Relaxed structures from a DFT study of these cases:
- W (Im-3m)
- pseudomorphic W on Pd(111)

They can include metastable forms and reference structures, such as a clean host or a free molecule. Learned potentials proposed many of the starting structures, and made any amorphous part.

Whole layers (Pd8W, net moment 2.8 μB), relaxed in r2SCAN+rVV10 with the first 2 atoms held:
9
Lattice="2.7509 0 0 1.3755 2.3824 0 0 0 37.7" pbc="T T F"
Pd 1.375 0.794 2
Pd 2.751 1.588 4.246
Pd 2.75 0.001 6.486
Pd 1.373 0.796 8.734
Pd 2.747 1.591 10.982
Pd 2.745 0.003 13.235
Pd 1.369 0.798 15.506
Pd 2.743 1.593 17.811
W 2.743 0.005 19.966

Whole layers (Pd8W, net moment 2.8 μB), relaxed in r2SCAN+rVV10 with the first 2 atoms held:
9
Lattice="2.7509 0 0 1.3755 2.3824 0 0 0 37.7" pbc="T T F"
Pd 1.375 0.794 2
Pd 2.751 1.588 4.246
Pd 1.375 2.382 6.486
Pd 1.375 0.794 8.734
Pd 2.751 1.588 10.982
Pd 1.375 2.382 13.234
Pd 1.375 0.794 15.501
Pd 2.751 1.588 17.806
W 1.375 0.794 19.962

Whole layers (Pd8W), relaxed in PBEsol with the first 2 atoms held:
9
Lattice="2.7403 0 0 1.3701 2.3732 0 0 0 37.5545" pbc="T T F"
Pd 1.37 0.791 1.992
Pd 2.74 1.582 4.23
Pd 2.74 0 6.459
Pd 1.369 0.792 8.693
Pd 2.739 1.583 10.928
Pd 2.738 0.001 13.17
Pd 1.367 0.793 15.428
Pd 2.737 1.584 17.723
W 2.737 0.002 19.873

Whole layers (Pd8W, net moment 0.5 μB), relaxed in rev-vdW-DF2 with the first 2 atoms held:
9
Lattice="2.769 0 0 1.3845 2.3981 0 0 0 37.9481" pbc="T T F"
Pd 1.385 0.799 2.013
Pd 2.769 1.599 4.274
Pd 0 0 6.527
Pd 1.384 0.8 8.784
Pd 2.768 1.599 11.043
Pd 2.768 0.001 13.309
Pd 1.383 0.8 15.591
Pd 2.767 1.6 17.908
W 2.767 0.001 20.07

Whole layers (Pd8W, net moment 2 μB), relaxed in RPBE with the first 2 atoms held:
9
Lattice="2.8144 0 0 1.4072 2.4373 0 0 0 38.5694" pbc="T T F"
Pd 1.407 0.812 2.046
Pd 2.814 1.625 4.344
Pd 1.408 2.437 6.633
Pd 1.409 0.812 8.93
Pd 2.817 1.624 11.227
Pd 1.41 2.436 13.532
Pd 1.411 0.811 15.853
Pd 2.818 1.623 18.216
W 1.411 2.435 20.383

Whole layers (Pd8W2, net moment 2.8 μB), relaxed in r2SCAN+rVV10 with the first 2 atoms held:
10
Lattice="2.7509 0 0 1.3755 2.3824 0 0 0 37.7" pbc="T T F"
Pd 1.375 0.794 2
Pd 2.751 1.588 4.246
Pd 2.751 0.005 6.486
Pd 1.375 0.803 8.735
Pd 2.751 1.602 10.983
Pd 2.751 0.016 13.237
Pd 1.376 0.814 15.502
Pd 2.755 1.616 17.805
W 2.75 0.048 20.008
W 2.453 1.171 22.36

Whole layers (Pd8W2), relaxed in PBEsol with the first 2 atoms held:
10
Lattice="2.7403 0 0 1.3701 2.3732 0 0 0 37.5545" pbc="T T F"
Pd 1.37 0.791 1.992
Pd 2.74 1.582 4.23
Pd 0.001 0 6.46
Pd 1.371 0.791 8.693
Pd 2.741 1.583 10.928
Pd 0.001 0.001 13.17
Pd 1.371 0.791 15.422
Pd 2.739 1.582 17.715
W 1.376 2.368 19.905
W 2.414 1.703 22.279

Whole layers (Pd8W2, net moment 0.3 μB), relaxed in rev-vdW-DF2 with the first 2 atoms held:
10
Lattice="2.769 0 0 1.3845 2.3981 0 0 0 37.9481" pbc="T T F"
Pd 1.385 0.799 2.013
Pd 2.769 1.599 4.274
Pd 1.385 2.398 6.527
Pd 1.384 0.799 8.784
Pd 2.768 1.598 11.042
Pd 2.766 0 13.308
Pd 1.382 0.8 15.584
Pd 2.766 1.601 17.9
W 1.394 2.391 20.106
W 2.312 1.636 22.472

Whole layers (Pd8W2, net moment 2 μB), relaxed in RPBE with the first 2 atoms held:
10
Lattice="2.8144 0 0 1.4072 2.4373 0 0 0 38.5694" pbc="T T F"
Pd 1.407 0.812 2.046
Pd 2.814 1.625 4.344
Pd 1.408 2.436 6.633
Pd 1.409 0.809 8.93
Pd 2.817 1.62 11.227
Pd 1.409 2.433 13.531
Pd 1.409 0.808 15.846
Pd 2.825 1.621 18.205
W 1.437 2.409 20.431
W 2.144 1.483 22.762

Whole layers (Pd8W2, net moment 2.8 μB), relaxed in r2SCAN+rVV10 with the first 2 atoms held:
10
Lattice="2.7509 0 0 1.3755 2.3824 0 0 0 37.7" pbc="T T F"
Pd 1.375 0.794 2
Pd 2.751 1.588 4.246
Pd 0.002 0 6.486
Pd 1.378 0.795 8.734
Pd 2.755 1.59 10.983
Pd 0.003 0.004 13.236
Pd 1.38 0.8 15.502
Pd 2.759 1.596 17.804
W 1.396 2.38 20.006
W 2.242 1.581 22.361

Whole layers (Pd8W3, net moment 2.8 μB), relaxed in r2SCAN+rVV10 with the first 2 atoms held:
11
Lattice="2.7509 0 0 1.3755 2.3824 0 0 0 37.7" pbc="T T F"
Pd 1.375 0.794 2
Pd 2.751 1.588 4.246
Pd 0.003 0.002 6.486
Pd 1.381 0.798 8.735
Pd 2.759 1.595 10.983
Pd 0.009 0.01 13.237
Pd 1.387 0.807 15.504
Pd 2.767 1.601 17.811
W 0.031 0.015 20.002
W 2.362 1.499 22.425
W 1.651 0.068 24.764

Whole layers (Pd8W3, net moment 2.8 μB), relaxed in r2SCAN+rVV10 with the first 2 atoms held:
11
Lattice="2.7509 0 0 1.3755 2.3824 0 0 0 37.7" pbc="T T F"
Pd 1.375 0.794 2
Pd 2.751 1.588 4.246
Pd 1.379 2.376 6.487
Pd 1.384 0.779 8.735
Pd 2.763 1.564 10.983
Pd 1.39 2.348 13.237
Pd 1.393 0.752 15.504
Pd 2.768 1.543 17.811
W 1.402 2.349 20.001
W 2.473 1.237 22.425
W 0.879 1.337 24.763

Whole layers (Pd8W3), relaxed in PBEsol with the first 2 atoms held:
11
Lattice="2.7403 0 0 1.3701 2.3732 0 0 0 37.5545" pbc="T T F"
Pd 1.37 0.791 1.992
Pd 2.74 1.582 4.23
Pd 0.001 0.001 6.46
Pd 1.372 0.793 8.693
Pd 2.743 1.586 10.927
Pd 2.742 0.005 13.171
Pd 1.374 0.797 15.424
Pd 2.746 1.585 17.721
W 0.019 0.003 19.904
W 2.393 1.488 22.329
W 1.711 0.068 24.67

Whole layers (Pd8W3, net moment 0.4 μB), relaxed in rev-vdW-DF2 with the first 2 atoms held:
11
Lattice="2.769 0 0 1.3845 2.3981 0 0 0 37.9481" pbc="T T F"
Pd 1.385 0.799 2.013
Pd 2.769 1.599 4.274
Pd 0 0 6.527
Pd 1.384 0.8 8.784
Pd 2.769 1.6 11.042
Pd 2.768 0.003 13.309
Pd 1.385 0.803 15.586
Pd 2.773 1.6 17.906
W 0.018 0 20.102
W 2.376 1.5 22.53
W 1.674 0.052 24.871

Whole layers (Pd8W3, net moment 2 μB), relaxed in RPBE with the first 2 atoms held:
11
Lattice="2.8144 0 0 1.4072 2.4373 0 0 0 38.5694" pbc="T T F"
Pd 1.407 0.812 2.046
Pd 2.814 1.625 4.344
Pd 0.002 0.001 6.633
Pd 1.411 0.816 8.931
Pd 2.821 1.631 11.228
Pd 0.008 0.008 13.533
Pd 1.419 0.823 15.85
Pd 2.832 1.635 18.216
W 0.034 0.01 20.423
W 2.421 1.536 22.855
W 1.675 0.083 25.177

Whole layers (Pd8W, net moment 2.4 μB), relaxed in r2SCAN+rVV10 with the first 2 atoms held:
9
Lattice="2.7509 0 0 1.3755 2.3824 0 0 0 37.7" pbc="T T F"
Pd 1.375 0.794 2
Pd 2.751 1.588 4.246
Pd 2.75 0.001 6.484
Pd 1.373 0.796 8.732
Pd 2.747 1.591 10.983
Pd 2.745 0.003 13.253
Pd 1.368 0.798 15.553
W 2.743 1.593 17.755
Pd 2.743 0.005 19.96

Whole layers (Pd8W, net moment 2.4 μB), relaxed in r2SCAN+rVV10 with the first 2 atoms held:
9
Lattice="2.7509 0 0 1.3755 2.3824 0 0 0 37.7" pbc="T T F"
Pd 1.375 0.794 2
Pd 2.751 1.588 4.246
Pd 0 0 6.485
Pd 1.375 0.794 8.733
Pd 2.75 1.588 10.985
Pd 2.75 0 13.255
Pd 1.374 0.794 15.557
W 2.75 1.589 17.739
Pd 1.374 0.795 19.918

Whole layers (Pd8W), relaxed in PBEsol with the first 2 atoms held:
9
Lattice="2.7403 0 0 1.3701 2.3732 0 0 0 37.5545" pbc="T T F"
Pd 1.37 0.791 1.992
Pd 2.74 1.582 4.23
Pd 0 0 6.458
Pd 1.37 0.791 8.693
Pd 2.74 1.582 10.933
Pd 2.74 0 13.189
Pd 1.37 0.791 15.481
W 2.74 1.582 17.658
Pd 1.37 0.791 19.829

Whole layers (Pd8W, net moment 0.3 μB), relaxed in rev-vdW-DF2 with the first 2 atoms held:
9
Lattice="2.769 0 0 1.3845 2.3981 0 0 0 37.9481" pbc="T T F"
Pd 1.385 0.799 2.013
Pd 2.769 1.599 4.274
Pd 0 0 6.525
Pd 1.385 0.799 8.784
Pd 2.769 1.599 11.047
Pd 0 0 13.327
Pd 1.385 0.799 15.643
W 2.769 1.599 17.831
Pd 1.384 0.799 20.014

Whole layers (Pd8W, net moment 1.7 μB), relaxed in RPBE with the first 2 atoms held:
9
Lattice="2.8144 0 0 1.4072 2.4373 0 0 0 38.5694" pbc="T T F"
Pd 1.407 0.812 2.046
Pd 2.814 1.625 4.344
Pd 0.001 0 6.631
Pd 1.408 0.812 8.928
Pd 2.815 1.625 11.229
Pd 1.408 2.437 13.548
Pd 1.408 0.812 15.908
W 2.816 1.625 18.106
Pd 1.408 0.812 20.299
